Relaxed surfaces of Fe2CoSn (F-43m)

Miller indices refer to the conventional cell with roughly a = 6.0 Å. A slab's termination, or an adsorbate's site, needn't be the most stable one. Unless it was free, the lattice is the bulk crystal's, which may come from another functional.

A (100) slab (8 Co, 16 Fe and 8 Sn atoms, net moment 55.9 μB), relaxed in r2SCAN with the first 12 atoms held:
32
Lattice="4.2225 0 0 0 8.445 0 0 0 26.223" pbc="T T F"
Sn 2.111 0 11.619
Fe 0 2.111 11.619
Sn 2.111 4.223 11.619
Fe 0 6.334 11.619
Fe 0 0 13.112
Co 2.111 2.111 13.112
Fe 0 4.223 13.112
Co 2.111 6.334 13.112
Fe 2.111 0 14.604
Sn 0 2.111 14.604
Fe 2.111 4.223 14.604
Sn 0 6.334 14.604
Sn 0 4.569 6.849
Co 2.111 6.209 7.538
Sn 0 2.094 8.483
Fe 0 6.46 8.74
Fe 2.111 4.225 8.783
Fe 2.111 8.359 8.752
Fe 2.111 2.091 10.078
Co 0 4.304 10.058
Fe 2.111 6.334 10.051
Co 0 8.404 10.06
Co 0 0.014 16.125
Co 0 4.211 16.144
Fe 2.111 2.199 16.198
Fe 2.111 6.245 16.193
Co 2.111 4.181 17.431
Fe 0 2.169 17.466
Fe 0 6.362 17.467
Sn 2.111 0.052 17.748
Fe 0 4.313 18.709
Sn 2.111 5.997 19.363

A (100) slab (8 Co, 16 Fe and 8 Sn atoms, net moment 55.6 μB), relaxed in r2SCAN with the first 16 atoms held:
32
Lattice="4.2225 0 0 0 8.445 0 0 0 24.7302" pbc="T T F"
Fe 2.111 0 10.126
Sn 0 2.111 10.126
Fe 2.111 4.223 10.126
Sn 0 6.334 10.126
Co 0 0 11.619
Fe 2.111 2.111 11.619
Co 0 4.223 11.619
Fe 2.111 6.334 11.619
Sn 2.111 0 13.112
Fe 0 2.111 13.112
Sn 2.111 4.223 13.112
Fe 0 6.334 13.112
Fe 0 0 14.604
Co 2.111 2.111 14.604
Fe 0 4.223 14.604
Co 2.111 6.334 14.604
Sn 2.111 0 6.935
Sn 2.111 4.223 6.931
Fe 0 2.112 7.32
Fe 0 6.333 7.32
Fe 0 0 8.556
Co 2.111 2.111 8.58
Fe 0 4.222 8.557
Co 2.111 6.334 8.58
Fe 2.111 0 15.885
Fe 2.111 4.222 16.027
Sn 0 2.122 16.206
Sn 0 6.324 16.205
Co 0 0 17.602
Co 0 4.223 17.588
Fe 2.111 1.278 17.91
Fe 2.111 7.166 17.91

A (110) slab (5 Co, 10 Fe and 5 Sn atoms, net moment 35.1 μB), relaxed in r2SCAN:
20
Lattice="4.2225 0 0 0 5.9715 0 0 0 22.725" pbc="T T F"
Sn 2.111 4.417 6.777
Fe 0 0.002 7.074
Co 0 2.927 7.229
Fe 2.111 1.573 7.316
Co 2.111 5.927 9.145
Fe 2.111 3.055 9.178
Fe 0 4.507 9.221
Sn 0 1.48 9.309
Fe 2.111 1.476 11.363
Co 0 2.999 11.363
Sn 2.111 4.494 11.363
Fe 0 5.956 11.363
Sn 0 1.48 13.416
Fe 2.111 3.055 13.547
Fe 0 4.507 13.504
Co 2.111 5.927 13.58
Fe 2.111 1.573 15.409
Co 0 2.927 15.496
Fe 0 0.002 15.651
Sn 2.111 4.417 15.948

A (331) slab (16 Co, 32 Fe and 16 Sn atoms, net moment 111.7 μB), relaxed in r2SCAN with the first 24 atoms held:
64
Lattice="8.445 0 0 2.1113 9.2027 0 0 0 24.8972" pbc="T T F"
Co 4.223 3.875 10.565
Co 8.445 3.875 10.565
Fe 2.111 2.422 10.907
Fe 6.334 2.422 10.907
Fe 4.223 0.969 11.25
Fe 8.445 0.969 11.25
Sn 4.223 8.718 11.592
Sn 8.445 8.718 11.592
Co 2.111 7.265 11.935
Co 6.334 7.265 11.935
Fe 4.223 5.812 12.277
Fe 8.445 5.812 12.277
Fe 2.111 4.359 12.62
Fe 6.334 4.359 12.62
Sn 4.223 2.906 12.962
Sn 8.445 2.906 12.962
Co 2.111 1.453 13.305
Co 6.334 1.453 13.305
Fe 0 0 13.647
Fe 4.223 0 13.647
Fe 4.223 7.75 13.99
Fe 8.445 7.75 13.99
Sn 2.111 6.297 14.332
Sn 6.334 6.297 14.332
Sn 8.465 6.557 6.294
Sn 4.239 7.67 7.382
Fe 7.025 8.554 7.457
Fe 9.901 8.557 7.454
Co 2.057 6.252 7.91
Co 6.415 6.258 7.905
Fe 8.429 4.733 8.305
Fe 4.245 4.895 8.356
Fe 6.319 3.401 8.478
Fe 2.141 3.463 8.479
Sn 4.217 1.887 8.661
Sn 8.467 1.901 8.657
Co 6.349 0.382 9.091
Fe 8.456 7.101 9.113
Co 2.116 0.468 9.176
Fe 2.253 8.276 9.669
Fe 6.203 8.272 9.668
Fe 4.226 6.748 9.89
Sn 2.039 5.379 10.271
Sn 6.407 5.369 10.261
Co 4.222 4.802 14.756
Co 8.445 4.797 14.768
Fe 2.114 3.464 14.945
Fe 6.331 3.464 14.944
Fe 4.222 2.033 15.425
Fe 8.445 2.041 15.428
Sn 2.105 0.355 15.881
Sn 6.339 0.357 15.883
Co 6.334 8.134 16.133
Fe 4.23 6.734 16.211
Fe 8.437 6.735 16.215
Co 2.111 8.116 16.15
Fe 6.34 5.418 16.842
Fe 2.103 5.44 16.851
Co 2.11 2.562 17.131
Co 6.334 2.566 17.129
Fe 4.223 1.172 17.527
Fe 8.444 1.178 17.534
Sn 4.218 4.029 17.467
Sn 8.448 4.02 17.509

A (111) slab (6 Co, 12 Fe and 6 Sn atoms, net moment 40.5 μB), relaxed in r2SCAN with the first 8 atoms held:
24
Lattice="4.2225 0 0 0 7.3136 0 0 0 23.7611" pbc="T T F"
Sn 2.111 1.219 10.588
Sn 0 4.876 10.588
Co 0 2.438 11.45
Co 2.111 6.095 11.45
Fe 0 0 12.311
Fe 2.111 3.657 12.311
Fe 2.111 1.219 13.173
Fe 0 4.876 13.173
Sn 0 0.003 7.057
Sn 2.111 3.678 7.07
Co 2.111 1.23 8.097
Co 0 4.885 8.088
Fe 0 2.454 8.765
Fe 2.111 6.099 8.778
Fe 0 0.003 9.685
Fe 2.111 3.659 9.705
Sn 0 2.425 13.955
Sn 2.111 6.112 14.246
Co 0 0.076 14.949
Co 2.111 3.617 14.901
Fe 2.111 1.232 15.625
Fe 0 4.765 15.63
Fe 0 2.333 16.591
Fe 2.111 3.501 17.134
